Relaxed surfaces of Be2B2O5 (Ima2)

Miller indices refer to the conventional cell with roughly a = 10.1 Å, b = 6.8 Å, c = 4.4 Å. A slab's termination, or an adsorbate's site, needn't be the most stable one. Unless it was free, the lattice is the bulk crystal's, which may come from another functional.

A (112) slab (20 B, 20 Be and 50 O atoms), relaxed in r2SCAN with the first 36 atoms held:
90
Lattice="6.4666 0 0 2.1742 11.3682 0 0 0 24.4382" pbc="T T F"
Be 4.281 9.18 10.19
O 6.57 0.856 10.554
Be 7.208 4.68 10.642
O 2.991 1.707 10.831
O 6.461 3.234 10.844
O 6.283 6.03 10.806
O 4.311 7.707 10.859
O 7.712 7.999 11.063
B 6.378 10.514 11.111
O 5.088 10.088 11.291
B 6.858 7.042 11.547
Be 3.351 4.971 11.642
O 1.771 4.722 11.89
B 3.252 2.439 11.96
O 4.074 3.545 12.028
Be 6.279 0.471 12.094
B 3.839 7.529 12.141
O 7.214 10.768 12.167
Be 5.669 3.21 12.25
O 3.666 6.254 12.614
Be 4.304 10.078 12.702
O 1.205 0.059 12.867
O 5.699 1.737 12.92
O 6.553 7.104 12.891
O 3.557 8.632 12.904
O 2.634 2.028 13.123
B 1.3 4.544 13.172
O 6.476 4.118 13.351
B 1.78 1.071 13.607
Be 6.914 10.369 13.703
O 5.334 10.12 13.95
B 6.814 7.837 14.02
O 7.636 8.943 14.088
B 5.227 1.558 14.202
O 2.136 4.797 14.228
Be 3.375 5.869 14.155
O 5.354 1.774 6.961
O 6.598 10.908 7.181
B 5.407 0.393 7.324
O 3.333 5.174 7.737
B 5.011 2.736 7.842
O 5.659 4.016 7.778
Be 4.826 5.41 7.858
O 0.118 0.032 8.013
Be 1.292 0.94 8.325
Be 7.085 3.817 8.381
O 5.369 6.742 8.49
Be 5.859 10.568 8.504
B 5.969 7.995 8.61
O 7.343 8.141 8.726
O 2.702 0.609 8.763
O 5.167 9.11 8.764
O 0.84 2.341 8.851
O 4.2 2.514 8.935
B 2.833 5.112 8.977
O 1.494 4.763 9.191
B 3.333 1.607 9.511
Be 8.414 10.88 9.559
B 8.075 8.512 9.843
O 2.644 9.448 9.823
O 6.845 10.723 9.818
B 6.776 2.126 10.144
O 3.648 5.354 10.075
Be 4.869 6.419 10.116
Be 2.779 8.596 14.338
O 5.011 0.301 14.663
Be 5.669 4.095 14.754
O 4.732 5.4 14.819
O 1.384 1.193 14.907
O 2.866 7.169 14.942
O 5.002 2.679 14.977
O 6.31 7.258 15.169
B 4.765 10.091 15.244
B 5.872 5.963 15.339
O 3.454 9.687 15.306
O 6.623 4.895 15.828
Be 1.752 4.811 15.855
B 1.629 1.879 16.106
O 2.621 2.785 16.245
Be 4.102 2.418 16.276
O 5.451 10.481 16.311
Be 6.766 11.209 16.297
B 2.579 7.026 16.354
Be 2.619 9.552 16.654
O 2.479 5.745 16.76
O 8.243 10.839 17.016
B 6.111 0.836 17.141
O 4.807 1.321 17.104
O 0.741 1.642 17.118
O 2.407 8.146 17.082

A (310) slab (32 B, 32 Be and 80 O atoms), relaxed in r2SCAN:
144
Lattice="4.4279 0 0 0 22.721 0 0 0 25.4641" pbc="T T F"
O 0.788 0.526 6.948
B 2.076 0.579 7.418
O 0.369 15.756 7.445
O 2.446 4.302 7.537
O 4.32 2.836 7.741
B 2.992 3.144 7.707
O 2.853 22.265 7.73
O 0.603 10.912 7.831
O 2.158 1.925 7.901
O 2.82 7.118 7.921
B 0.739 14.562 7.924
O 0.663 18.504 7.873
O 2.1 14.252 7.971
Be 2.192 18.383 8.022
O 3.031 19.69 7.969
B 4.414 19.68 8.02
B 0.577 1.705 8.06
Be 4.348 7.068 8.103
O 0.773 8.31 8.075
B 2.148 8.343 8.083
Be 4.401 22.327 8.084
O 0.64 20.877 8.212
O 2.807 9.508 8.282
Be 1.97 10.954 8.293
Be 2.208 5.596 8.396
Be 0.04 16.903 8.362
Be 4.392 9.764 8.468
B 2.978 13.352 8.502
O 4.312 13.644 8.51
Be 2.218 20.967 8.592
O 0.622 5.836 8.727
O 2.895 17.237 8.734
O 0.285 0.816 9.123
O 2.596 12.157 9.12
O 3.011 5.347 9.79
B 4.376 5.278 9.796
B 2.204 16.648 9.786
O 0.841 16.751 9.782
O 2.503 21.041 10.19
O 0.257 9.697 10.366
Be 4.427 0.935 10.719
Be 2.242 12.278 10.7
O 0.623 4.701 10.823
O 2.872 16.086 10.823
B 0.63 8.517 10.906
O 4.219 19.582 10.914
B 2.875 19.874 10.855
O 2.828 1.042 10.955
O 1.987 8.233 11.03
O 0.662 12.406 11.025
Be 2.201 4.879 11.108
Be 0.027 16.244 11.094
B 2.165 2.219 11.224
O 3.044 13.582 11.226
B 4.421 13.586 11.193
O 0.795 2.212 11.252
Be 2.207 22.287 11.34
O 2.836 3.395 11.426
O 4.206 7.52 11.353
Be 0.008 10.94 11.381
O 0.655 14.777 11.418
O 2.002 18.968 11.386
B 2.853 7.29 11.502
B 0.655 18.667 11.489
O 0.627 22.419 11.598
Be 4.414 3.518 11.743
O 2.849 11.099 11.705
Be 2.234 14.867 11.72
O 2.483 6.111 12.135
O 0.291 17.509 12.127
O 3.016 21.86 12.659
B 4.396 21.881 12.688
O 0.802 10.609 12.805
B 2.182 10.588 12.776
O 0.269 3.637 13.329
O 2.505 14.96 13.337
Be 2.2 6.23 13.721
Be 0.02 17.602 13.744
O 0.635 21.371 13.759
O 2.841 10.05 13.866
B 0.64 2.458 13.962
O 0.622 6.354 14.038
B 2.868 13.802 13.975
O 2.869 17.692 14.046
O 1.992 2.229 14.111
Be 4.421 10.182 14.124
O 4.216 13.501 14.078
Be 2.222 21.529 14.083
O 3.008 7.536 14.212
B 4.379 7.529 14.24
O 0.83 18.887 14.238
B 2.207 18.883 14.271
O 4.201 1.515 14.434
Be 4.415 4.869 14.356
Be 2.241 16.225 14.37
O 2.876 20.063 14.439
O 0.614 8.706 14.51
B 2.844 1.231 14.558
O 2.837 5.047 14.641
B 0.661 12.596 14.609
O 2.005 12.887 14.551
O 0.658 16.384 14.641
Be 2.213 8.813 14.746
Be 0.028 20.192 14.764
O 2.471 0.052 15.098
O 0.289 11.429 15.274
O 0.797 4.401 15.674
B 2.162 4.47 15.668
O 3.055 15.718 15.682
B 4.418 15.821 15.678
O 2.499 8.933 16.341
O 0.382 20.313 16.344
O 2.836 3.912 16.737
O 0.681 15.233 16.73
Be 0.004 11.502 16.872
O 2.098 18.825 16.954
B 0.764 19.118 16.962
Be 2.178 22.706 16.996
Be 4.422 4.152 17.068
Be 2.254 15.567 17.102
O 0.593 0.24 17.182
Be 4.184 21.515 17.171
O 2.854 11.592 17.252
O 2.986 1.438 17.389
B 4.362 1.405 17.381
Be 2.134 2.68 17.361
B 2.791 8.043 17.404
Be 2.188 10.142 17.38
B 2.2 12.789 17.444
Be 4.406 14.086 17.442
O 0.606 2.631 17.543
O 0.817 12.779 17.495
B 2.953 17.907 17.54
O 4.314 18.217 17.493
O 4.372 7.823 17.563
O 2.877 13.965 17.591
O 2.817 21.557 17.633
O 2.106 6.912 17.724
O 0.639 10.204 17.734
B 0.778 6.604 17.757
O 0.232 5.447 17.928
B 4.29 9.169 18.046
O 2.583 16.714 18.019
O 3.002 9.222 18.516

A (010) slab (16 B, 16 Be and 40 O atoms), relaxed in r2SCAN:
72
Lattice="4.4279 0 0 0 10.079 0 0 0 28.9178" pbc="T T F"
O 2.908 10.002 6.59
Be 4.307 9.507 6.949
B 2.21 0.537 7.522
O 0.82 0.682 7.493
O 0.254 8.222 7.595
Be 4.402 0.985 8.744
O 2.856 1.079 8.68
B 0.674 7.748 8.755
O 2.039 7.606 9.007
O 4.257 7.439 9.821
O 0.653 4.166 10.014
B 2.903 7.495 10.045
O 0.655 0.611 10.095
Be 2.228 1.003 10.176
Be 2.065 3.841 10.416
B 4.409 4.926 10.89
O 3.012 4.981 10.862
O 2.46 2.419 10.963
O 3.03 9.982 11.036
B 4.402 9.98 11.075
O 2.512 7.472 11.398
O 0.622 5.608 11.923
Be 2.202 5.968 11.912
Be 2.221 8.933 12.02
O 0.643 9.304 12.044
B 2.887 2.336 12.272
O 4.241 2.305 12.505
O 2.026 2.296 13.329
O 2.843 5.528 13.383
Be 4.42 5.879 13.381
Be 4.421 8.93 13.502
O 2.847 9.28 13.506
B 0.667 2.319 13.585
O 0.271 7.392 14.022
O 0.798 4.862 14.385
B 2.18 4.881 14.394
O 0.798 9.902 14.533
B 2.18 9.921 14.524
O 0.271 2.353 14.896
B 0.667 7.359 15.333
Be 4.421 3.891 15.416
O 2.847 4.241 15.412
O 2.843 0.488 15.535
Be 4.42 0.84 15.537
O 2.026 7.335 15.589
O 4.241 7.345 16.413
B 2.887 7.375 16.645
Be 2.221 3.893 16.898
O 0.643 4.265 16.874
O 0.622 0.569 16.995
Be 2.202 0.929 17.006
O 2.512 2.433 17.52
B 4.402 4.941 17.843
O 3.03 4.943 17.881
O 2.46 7.458 17.954
B 4.409 9.966 18.028
O 3.012 10.02 18.056
Be 2.065 8.881 18.502
Be 2.228 6.043 18.742
O 0.655 5.651 18.823
B 2.903 2.455 18.873
O 0.653 9.205 18.903
O 4.257 2.4 19.096
O 2.039 2.566 19.91
B 0.674 2.709 20.162
Be 4.402 6.024 20.174
O 2.856 6.118 20.237
O 0.254 3.182 21.323
B 2.21 5.577 21.396
O 0.82 5.722 21.425
Be 4.307 4.468 21.969
O 2.908 4.962 22.328

A (210) slab (24 B, 24 Be and 60 O atoms), relaxed in r2SCAN with the first 50 atoms held:
108
Lattice="4.4279 0 0 0 16.9079 0 0 0 27.2174" pbc="T T F"
O 2.004 8.9 10.914
O 2.845 11.802 11.005
O 0.631 5.385 11.279
O 4.218 8.287 11.37
Be 2.214 5.58 11.527
B 2.871 8.047 11.547
Be 0 1.624 11.892
O 2.509 15.938 11.966
O 2.845 1.805 12.151
O 0.803 3.004 12.153
B 2.181 3.004 12.153
O 2.845 4.203 12.156
O 0.803 11.458 12.153
B 2.181 11.458 12.153
O 2.509 6.978 12.341
Be 0 4.385 12.415
Be 2.214 0.428 12.779
B 2.871 14.869 12.759
O 4.218 14.63 12.937
O 0.631 0.623 13.028
O 2.845 11.114 13.302
O 2.004 14.016 13.393
Be 0 11.309 13.55
B 0.657 13.776 13.57
Be 2.214 7.353 13.915
O 0.295 4.759 13.989
O 3.017 0.279 14.176
B 4.395 0.279 14.176
O 0.631 7.534 14.174
O 3.017 8.733 14.176
B 4.395 8.733 14.176
O 0.631 9.932 14.179
Be 2.214 10.114 14.438
O 0.295 12.707 14.364
B 0.657 3.69 14.782
Be 0 6.157 14.802
O 2.004 3.451 14.96
O 2.845 6.352 15.051
O 0.631 16.843 15.325
O 4.218 2.837 15.416
Be 2.214 0.13 15.574
B 2.871 2.598 15.593
Be 0 13.082 15.938
O 2.509 10.488 16.012
O 0.803 6.008 16.2
B 2.181 6.008 16.2
O 2.845 13.263 16.197
O 0.803 14.462 16.2
B 2.181 14.462 16.2
O 2.845 15.661 16.202
O 2.794 0.73 7.069
Be 4.163 1.153 7.463
O 2.695 4.352 7.973
O 0.744 0.146 8.075
B 2.139 0.16 8.09
O 4.221 2.514 8.372
B 2.904 3.206 8.519
Be 2.136 5.509 8.851
O 0.696 5.934 8.962
O 2.784 16.575 9.224
O 2.018 2.501 9.343
B 0.722 2.124 9.412
Be 4.37 16.724 9.506
O 0.284 10.191 9.963
O 0.618 12.976 10.05
O 2.989 14.171 10.041
B 0.004 5.747 10.088
O 3.036 5.796 10.105
B 4.372 14.168 10.059
O 0.598 15.371 10.076
Be 2.146 12.891 10.2
O 0.295 1.209 10.336
Be 2.184 15.587 10.373
B 0.649 9.138 10.694
Be 0.002 11.463 10.721
O 2.49 1.572 16.424
Be 0.008 15.843 16.591
B 2.897 9.434 16.778
Be 2.218 11.907 16.836
O 4.253 9.195 16.947
O 0.632 12.075 17.063
O 2.853 5.596 17.34
O 2.045 8.525 17.387
Be 0.009 5.886 17.618
B 0.697 8.352 17.556
Be 2.105 1.962 17.896
O 0.333 16.23 18.031
Be 2.159 4.505 18.209
O 3.024 11.623 18.202
B 4.388 11.731 18.196
O 0.707 2.171 18.404
O 3.024 3.246 18.426
B 4.426 3.269 18.415
O 0.618 4.558 18.376
O 0.281 7.315 18.402
B 0.689 15.355 18.991
O 0.645 11.332 19.332
O 2.044 15.268 19.318
Be 2.221 11.766 19.637
O 4.258 14.482 19.639
Be 4.295 7.861 19.83
B 2.888 14.269 19.766
Be 4.372 10.33 20.249
O 2.872 7.861 20.313
O 2.478 13.087 20.273
O 0.794 9.006 20.42
B 2.206 9.021 20.399
O 2.837 10.26 20.418

A (510) slab (24 B, 24 Be and 60 O atoms), relaxed in r2SCAN with the first 43 atoms held:
108
Lattice="4.4279 0 0 2.2139 17.7017 0 0 0 26.0286" pbc="T T F"
O 5.059 5.405 10.875
B 2.181 7.942 10.87
O 5.231 7.942 10.87
O 5.059 10.478 10.865
Be 2.214 10.576 11.165
O 2.845 9.067 11.284
O 4.723 15.467 11.263
Be 4.428 9.149 11.589
B 5.085 14.191 11.642
O 2.004 13.905 11.727
O 3.017 4.688 11.836
B 4.395 4.688 11.836
O 4.218 13.173 11.945
B 2.871 12.887 12.03
Be 4.428 0.228 12.083
O 2.845 0.309 12.389
O 2.509 11.611 12.409
Be 4.428 16.502 12.507
O 0.803 1.435 12.802
B 2.181 1.435 12.802
O 0.631 3.971 12.797
O 2.845 16.6 12.807
Be 2.214 4.069 13.097
O 2.845 2.56 13.216
O 4.723 8.961 13.196
Be 4.428 2.642 13.521
B 5.085 7.684 13.575
O 2.004 7.399 13.66
B 2.181 15.883 13.769
O 5.231 15.883 13.769
O 4.218 6.666 13.877
B 2.871 6.38 13.962
Be 2.214 11.423 14.016
O 2.509 5.104 14.341
O 5.059 11.504 14.321
Be 4.428 9.995 14.44
O 2.845 10.093 14.74
O 3.017 12.63 14.735
B 4.395 12.63 14.735
O 2.845 15.166 14.73
Be 4.428 15.264 15.03
O 4.723 2.454 15.128
O 5.059 13.755 15.148
O 2.769 1.124 7.29
O 2.504 10.714 7.482
B 2.907 9.426 7.617
O 4.277 9.197 7.681
Be 4.133 1.412 7.802
O 2.061 8.354 7.778
O 0.718 0.242 8.031
B 2.114 0.235 8.04
B 5.126 8.134 7.985
O 2.828 13.385 8.439
O 4.743 6.978 8.541
Be 2.2 11.655 8.579
Be 4.353 13.224 8.559
B 2.151 14.493 8.842
O 5.194 14.506 8.831
O 4.974 17.063 8.925
O 5.062 11.958 9.008
O 4.162 2.343 9.148
Be 6.566 17.101 9.217
O 2.796 15.631 9.288
O 2.655 4.246 9.385
B 2.836 2.992 9.518
Be 4.385 15.71 9.602
B 4.376 11.182 9.923
B 0.674 1.622 9.959
Be 4.423 6.783 10.001
O 3.013 11.293 9.966
O 1.96 2.028 10.066
O 0.275 0.417 10.51
Be 2.213 5.331 10.492
O 2.851 6.821 10.484
B 0.647 1.169 15.477
Be 2.225 13.791 15.53
O 1.994 0.881 15.596
O 5.232 9.331 15.688
B 2.167 9.419 15.687
O 4.206 0.194 15.928
Be 2.215 4.957 15.907
B 5.077 17.564 15.903
Be 4.437 3.524 16.297
O 0.638 4.989 16.3
O 4.692 16.318 16.341
O 2.862 3.57 16.683
B 4.414 6.134 16.743
O 2.857 8.694 16.66
O 3.026 6.113 16.75
Be 2.173 7.39 17.021
Be 4.404 9.082 17.04
O 2.541 13.734 17.043
O 5.086 7.216 17.209
B 2.203 2.786 17.534
O 0.833 2.795 17.642
B 2.883 12.625 17.73
Be 4.359 15.903 17.812
O 4.66 10.083 18.113
B 5.08 11.365 18.1
O 2.02 11.618 18.112
O 4.235 12.465 18.059
Be 4.429 1.787 18.394
O 2.888 1.882 18.394
O 3.02 15.922 18.518
B 2.273 16.949 18.759
O 5.313 16.976 18.783
Be 2.228 0.529 18.856
O 0.686 0.545 18.985

A (310) slab (16 B, 16 Be and 40 O atoms), relaxed in r2SCAN with the first 27 atoms held:
72
Lattice="4.4279 0 0 2.2139 11.3605 0 0 0 26.1992" pbc="T T F"
O 3.017 5.277 11.069
B 4.395 5.277 11.069
O 4.723 9.719 11.682
Be 4.428 0.924 12.071
O 5.059 4.734 12.138
B 5.085 8.525 12.273
O 2.845 1.056 12.358
Be 2.214 4.882 12.418
O 2.004 8.258 12.405
O 0.803 2.236 12.575
B 2.181 2.236 12.575
O 4.218 7.573 12.744
Be 4.428 10.95 12.732
O 2.845 3.415 12.791
B 2.871 7.306 12.877
O 2.845 11.098 13.011
Be 4.428 3.547 13.078
O 2.509 6.113 13.467
B 2.181 10.554 14.08
O 5.231 10.554 14.08
O 4.723 3.635 14.693
Be 2.214 6.201 15.083
O 2.845 10.011 15.149
B 0.657 2.442 15.284
O 2.004 2.175 15.416
O 5.059 6.333 15.369
Be 4.428 10.159 15.429
O 2.762 0.969 7.182
Be 4.121 1.314 7.669
O 0.713 0.21 8.05
B 2.108 0.214 8.082
O 2.666 4.435 8.692
O 4.161 2.521 8.785
B 2.848 3.196 9.044
O 4.973 10.876 9.098
O 2.836 7.161 9.297
Be 6.566 10.973 9.405
Be 4.367 7.074 9.45
B 2.157 8.348 9.51
O 5.205 8.348 9.475
B 0.674 1.937 9.739
O 1.957 2.368 9.713
Be 2.243 5.585 9.696
O 2.808 9.53 9.708
O 5.071 5.816 9.979
Be 4.392 9.696 10.089
O 0.278 0.842 10.441
O 3.019 7.529 15.438
B 4.385 7.528 15.565
O 4.22 1.465 15.692
Be 4.432 4.886 15.791
O 5.057 8.698 15.752
B 2.88 1.224 15.88
O 2.847 5.031 16.015
Be 2.216 8.78 16.188
O 2.499 0.058 16.495
O 5.242 4.357 17.048
B 2.177 4.454 17.071
O 2.546 8.813 17.649
Be 2.104 0.248 18.039
O 2.863 3.839 18.09
O 0.68 0.297 18.493
Be 4.446 4.177 18.517
B 2.92 7.798 18.453
O 4.284 7.657 18.699
O 3.016 1.364 18.773
B 4.427 1.396 18.768
Be 2.158 2.675 18.826
O 0.619 2.634 18.988
B 5.123 6.61 19.046
O 2.067 6.845 18.974
O 4.708 5.375 19.367

A (210) slab (24 B, 24 Be and 60 O atoms), relaxed in r2SCAN:
108
Lattice="4.4279 0 0 0 16.9079 0 0 0 25.2843" pbc="T T F"
O 2.622 16.534 7.184
O 3.086 5.298 7.3
O 2.846 13.799 7.296
O 0.486 12.572 7.431
B 4.225 13.758 7.365
O 0.456 14.958 7.382
Be 4.128 16.344 7.464
B 1.888 0.776 7.596
O 0.209 9.797 7.576
Be 2.021 12.527 7.611
O 2.355 2.021 7.683
B 4.21 5.072 7.792
Be 2.023 15.172 7.866
O 0.6 0.481 8.042
B 0.621 8.656 8.114
Be 4.332 11.128 8.232
O 1.991 8.426 8.3
O 2.754 11.525 8.511
O 0.746 4.759 8.554
O 4.213 7.639 8.571
Be 2.289 5.003 8.826
B 2.862 7.507 8.798
B 2.282 2.383 9.16
O 2.947 3.661 9.417
O 2.395 15.305 9.443
Be 0.098 1.095 9.569
O 0.907 2.425 9.645
O 2.502 6.412 9.596
B 2.087 11.095 9.649
O 0.724 11.223 9.654
O 2.965 1.206 9.788
Be 0.033 3.685 9.896
B 2.788 14.308 10.303
O 4.141 14.024 10.382
Be 2.272 16.836 10.425
O 0.703 0.066 10.701
O 2.777 10.658 10.733
Be 4.356 10.847 11.021
O 1.926 13.534 11.036
B 0.577 13.244 11.118
Be 2.203 6.816 11.156
O 0.322 4.19 11.421
O 0.614 7.014 11.422
O 2.985 8.211 11.418
B 4.361 8.204 11.438
O 0.583 9.417 11.474
Be 2.16 9.553 11.771
O 3.062 16.466 11.755
B 0.01 16.575 11.811
O 0.204 12.196 11.932
Be 0.019 5.642 12.118
B 0.702 3.115 12.222
O 2.859 5.852 12.315
O 2.038 2.962 12.515
O 4.252 2.209 12.769
O 0.645 16.227 12.97
B 2.916 2.056 13.062
Be 2.233 16.437 13.166
O 2.418 9.882 13.352
B 2.224 5.503 13.474
O 0.848 5.613 13.53
Be 4.374 12.525 13.514
O 2.797 12.661 13.81
B 2.147 13.874 13.847
O 2.536 0.98 13.863
O 0.771 13.867 13.867
O 2.828 15.064 13.863
Be 4.416 15.263 14.128
O 4.14 8.545 14.248
B 2.791 8.835 14.167
Be 2.142 11.231 14.263
O 2.917 5.105 14.583
O 0.563 11.421 14.551
Be 0.058 5.242 14.859
O 1.927 8.054 14.902
B 0.574 7.771 14.982
Be 2.247 1.486 15.389
O 0.751 3.964 15.496
O 3.121 2.746 15.639
O 2.938 10.855 15.63
B 4.301 10.984 15.635
Be 2.312 4.076 15.716
O 0.288 15.667 15.688
O 0.181 6.773 15.841
O 0.733 1.51 15.868
B 0.068 2.788 16.124
Be 0.075 0.168 16.458
B 0.648 14.571 16.486
O 2.96 0.412 16.73
O 1.999 14.439 16.714
O 0.54 10.554 16.774
O 4.205 13.653 16.984
Be 2.118 10.95 17.052
O 2.814 4.69 17.242
B 2.835 13.423 17.171
Be 4.237 6.906 17.418
B 1.996 0.099 17.492
O 0.141 3.149 17.602
B 4.102 4.394 17.688
Be 4.235 9.551 17.674
O 2.423 12.281 17.708
Be 1.914 5.735 17.82
O 2.67 7.12 17.902
B 2.011 8.321 17.919
O 2.7 9.507 17.853
O 0.632 8.28 17.989
O 0.872 16.781 17.984
O 0.408 5.544 18.1

A (201) slab (28 B, 28 Be and 70 O atoms), relaxed in r2SCAN with the first 44 atoms held:
126
Lattice="6.7877 0 0 0 13.4168 0 0 0 24.8406" pbc="T T F"
O 3.394 1.991 10.418
O 3.394 8.7 10.418
Be 2.441 0.685 10.496
Be 4.346 7.394 10.496
O 0.961 1.339 10.761
Be 5.835 3.698 10.796
O 5.827 8.047 10.761
Be 0.952 10.407 10.796
O 1.315 6.138 11.32
O 5.473 12.847 11.32
B 3.394 2.901 11.453
O 4.355 3.878 11.478
B 3.394 9.609 11.453
O 2.433 10.586 11.478
O 3.709 6.472 11.699
O 3.079 13.18 11.699
B 4.411 0.002 11.971
B 2.377 6.711 11.971
O 0 3.453 12.081
O 0 10.161 12.081
Be 0.952 2.147 12.159
Be 5.835 8.855 12.159
O 2.433 2.8 12.425
O 4.355 9.509 12.425
Be 4.346 5.16 12.459
Be 2.441 11.868 12.459
O 4.708 0.891 12.983
O 2.079 7.6 12.983
B 0 4.362 13.116
O 5.827 5.339 13.141
B 0 11.07 13.116
O 0.961 12.047 13.141
O 0.315 1.225 13.363
O 6.473 7.933 13.363
B 5.771 1.463 13.634
B 1.017 8.172 13.634
O 3.394 4.914 13.744
O 3.394 11.622 13.744
Be 2.441 3.608 13.822
Be 4.346 10.316 13.822
O 0.961 4.262 14.088
Be 5.835 6.621 14.122
O 5.827 10.97 14.088
Be 0.952 13.329 14.122
O 6.04 2.521 6.948
O 0.748 9.229 6.948
O 3.391 5.75 7.105
O 3.396 12.459 7.105
B 6.627 3.637 7.406
Be 4.28 4.564 7.426
B 0.161 10.345 7.406
Be 2.507 11.272 7.426
O 5.837 4.786 7.581
O 0.951 11.495 7.581
Be 5.753 1.23 7.66
O 1.203 3.642 7.666
Be 1.034 7.939 7.66
O 5.585 10.351 7.666
O 4.289 0.977 8.149
B 3.432 6.668 8.077
O 2.499 7.686 8.149
B 3.356 13.377 8.077
O 3.52 3.488 8.275
O 3.268 10.196 8.275
B 2.207 3.919 8.52
B 4.58 10.628 8.52
O 6.754 0.553 8.707
O 0.033 7.261 8.707
Be 5.876 5.912 8.81
Be 0.912 12.62 8.81
Be 4.224 2.264 9.114
O 4.404 6.588 9.079
Be 2.563 8.972 9.114
O 2.384 13.297 9.079
O 2.026 4.588 9.713
O 4.762 11.296 9.713
B 0 1.434 9.787
O 5.822 2.429 9.786
B 0 8.142 9.787
O 0.965 9.137 9.786
O 6.457 5.035 10.066
O 0.33 11.743 10.066
B 1.002 5.235 10.344
B 5.786 11.943 10.344
O 5.468 2.403 14.61
O 1.32 9.112 14.61
O 2.469 0.134 14.687
O 4.318 6.842 14.687
B 3.383 5.846 14.771
B 3.405 12.555 14.771
O 3.095 2.699 15.065
O 3.692 9.408 15.065
B 4.448 2.95 15.343
O 0.026 6.357 15.304
B 2.34 9.658 15.343
O 6.762 13.065 15.304
Be 2.299 1.436 15.478
Be 0.955 5.123 15.454
Be 4.489 8.144 15.478
Be 5.833 11.832 15.454
O 2.454 5.8 15.784
O 4.334 12.508 15.784
O 1.077 1.501 16.371
O 4.695 3.797 16.379
O 5.711 8.209 16.371
O 2.093 10.505 16.379
B 0.327 0.188 16.643
B 6.46 6.897 16.643
O 0.277 4.137 16.676
O 6.51 10.845 16.676
B 5.751 4.621 16.786
B 1.036 11.329 16.786
Be 4.636 0.104 17.026
Be 2.152 6.812 17.026
Be 0.86 2.8 17.184
O 5.491 5.874 17.178
Be 5.928 9.508 17.184
O 1.297 12.582 17.178
O 6.001 0.441 17.434
O 0.787 7.15 17.434
O 3.512 1.007 17.618
O 3.275 7.715 17.618
B 2.701 1.842 18.075
B 4.087 8.55 18.075
O 1.885 2.751 18.413
O 4.902 9.459 18.413
